Relaxed structures: Fm-3m Xe(110) on R-3m RbTbS2(10-14)

4 cells of Xe(110) on 3 of RbTbS2(10-14), with [1-10] along [20-2-1]; the film is strained by +3.3% and −0.5% in the plane and +0.4% along its normal. The learned potential PET-MAD placed the film on the substrate, for up to three pairs of terminations. DFT then relaxed up to 6 Å on each side of the interface, with the rest of the substrate held and the rest of the film rigid, and the same atoms of each slab alone.

The interface (Rb21S42Tb21Xe36), relaxed in r2SCAN+rVV10:
120
Lattice="0 8.9391 0 -12.1858 0 0 0 0 53.76" pbc="T T F"
Rb -12.18 6.745 7.113
Rb -8.118 6.745 7.113
Rb -4.057 6.745 7.113
S -10.153 0.492 7.153
S -6.091 0.492 7.153
S -2.029 0.492 7.153
Tb -8.125 2.213 7.585
Tb -4.063 2.213 7.585
Tb -0.001 2.213 7.585
S -10.154 4.123 7.576
S -6.092 4.123 7.576
S -2.03 4.123 7.576
S -8.124 2.313 10.223
S -4.062 2.313 10.223
S 0 2.313 10.223
Tb -10.156 4.22 10.333
Tb -6.094 4.22 10.333
Tb -2.032 4.22 10.333
Rb -10.153 8.614 10.327
Rb -6.091 8.614 10.327
Rb -2.029 8.614 10.327
S -8.124 6.056 10.548
S -4.062 6.056 10.548
S 0 6.056 10.548
S -10.155 4.152 13.113
S -6.093 4.152 13.113
S -2.031 4.152 13.113
Rb -8.124 1.556 13.335
Rb -4.062 1.556 13.335
Rb 0 1.556 13.335
Tb -8.124 6.026 13.335
Tb -4.062 6.026 13.335
Tb 0 6.026 13.335
S -10.155 7.899 13.558
S -6.093 7.899 13.558
S -2.031 7.899 13.558
S -8.124 5.998 16.107
S -4.062 5.998 16.107
S 0 5.998 16.107
Rb -10.155 3.402 16.33
Rb -6.093 3.402 16.33
Rb -2.031 3.402 16.33
Tb -10.155 7.872 16.33
Tb -6.093 7.872 16.33
Tb -2.031 7.872 16.33
S -8.124 0.806 16.552
S -4.062 0.806 16.552
S 0 0.806 16.552
S -10.155 7.844 19.102
S -6.093 7.844 19.102
S -2.031 7.844 19.102
Tb -8.124 0.778 19.325
Tb -4.062 0.778 19.325
Tb 0 0.778 19.325
Rb -8.124 5.248 19.325
Rb -4.062 5.248 19.325
Rb 0 5.248 19.325
S -10.155 2.652 19.547
S -6.093 2.652 19.547
S -2.031 2.652 19.547
S -8.121 0.738 22.124
S -4.061 0.739 22.119
S -0.002 0.739 22.124
Tb -10.154 2.573 22.333
Tb -6.092 2.582 22.334
Tb -2.031 2.582 22.334
Rb -10.153 7.126 22.329
Rb -6.093 7.121 22.336
Rb -2.028 7.12 22.335
S 0.001 4.493 22.449
S -8.123 4.493 22.45
S -4.061 4.494 22.469
S -10.154 2.672 25.098
S -6.099 2.67 25.1
S -2.022 2.67 25.099
Tb -12.182 4.584 25.084
Tb -8.124 4.584 25.086
Tb -4.061 4.579 25.119
Rb -4.06 0.062 25.479
S -10.153 6.32 25.504
S -6.096 6.316 25.537
S -2.026 6.316 25.534
Rb -8.118 0.061 25.59
Rb -0.003 0.061 25.588
Xe -4.072 4.022 28.73
Xe -10.161 4.079 29.045
Xe -10.157 8.559 29.04
Xe -4.088 8.405 29.165
Xe -1.05 1.834 31.198
Xe -7.101 1.852 31.175
Xe -7.132 6.273 31.166
Xe -0.99 6.283 31.151
Xe -4.026 4.083 33.334
Xe -10.155 4.076 33.411
Xe -10.169 8.536 33.402
Xe -4.069 8.523 33.435
Xe -7.104 1.853 35.555
Xe -1.011 1.853 35.555
Xe -7.104 6.323 35.555
Xe -1.011 6.323 35.555
Xe -10.151 4.088 37.727
Xe -4.058 4.088 37.727
Xe -10.151 8.557 37.727
Xe -4.058 8.557 37.727
Xe -7.104 1.853 39.899
Xe -1.011 1.853 39.899
Xe -7.104 6.323 39.899
Xe -1.011 6.323 39.899
Xe -10.152 4.096 42.134
Xe -4.059 4.096 42.134
Xe -10.152 8.566 42.134
Xe -4.059 8.566 42.134
Xe -7.113 1.862 44.338
Xe -1.02 1.862 44.338
Xe -7.113 6.331 44.338
Xe -1.02 6.331 44.338
Xe -10.169 4.094 46.552
Xe -4.077 4.094 46.552
Xe -10.169 8.563 46.552
Xe -4.077 8.563 46.552

The strained slab of Fm-3m Xe(110) alone (Xe36), relaxed in r2SCAN+rVV10:
36
Lattice="0 8.9391 0 -12.1858 0 0 0 0 30.72" pbc="T T F"
Xe -10.163 4.095 6.54
Xe -4.069 4.071 6.541
Xe -10.154 8.571 6.514
Xe -4.073 8.563 6.522
Xe -7.131 1.864 8.763
Xe -1.026 1.86 8.777
Xe -7.105 6.334 8.767
Xe -1.022 6.318 8.758
Xe -10.147 4.092 10.968
Xe -4.074 4.097 10.973
Xe -10.166 8.57 10.965
Xe -4.063 8.567 10.966
Xe -7.1 1.858 13.209
Xe -1.007 1.858 13.209
Xe -7.1 6.327 13.209
Xe -1.007 6.327 13.209
Xe -10.147 4.093 15.381
Xe -4.054 4.093 15.381
Xe -10.147 8.562 15.381
Xe -4.054 8.562 15.381
Xe -7.1 1.858 17.553
Xe -1.007 1.858 17.553
Xe -7.1 6.327 17.553
Xe -1.007 6.327 17.553
Xe -10.148 4.101 19.788
Xe -4.055 4.101 19.788
Xe -10.148 8.571 19.788
Xe -4.055 8.571 19.788
Xe -7.109 1.866 21.992
Xe -1.016 1.866 21.992
Xe -7.109 6.336 21.992
Xe -1.016 6.336 21.992
Xe -10.165 4.098 24.206
Xe -4.072 4.098 24.206
Xe -10.165 8.568 24.206
Xe -4.072 8.568 24.206
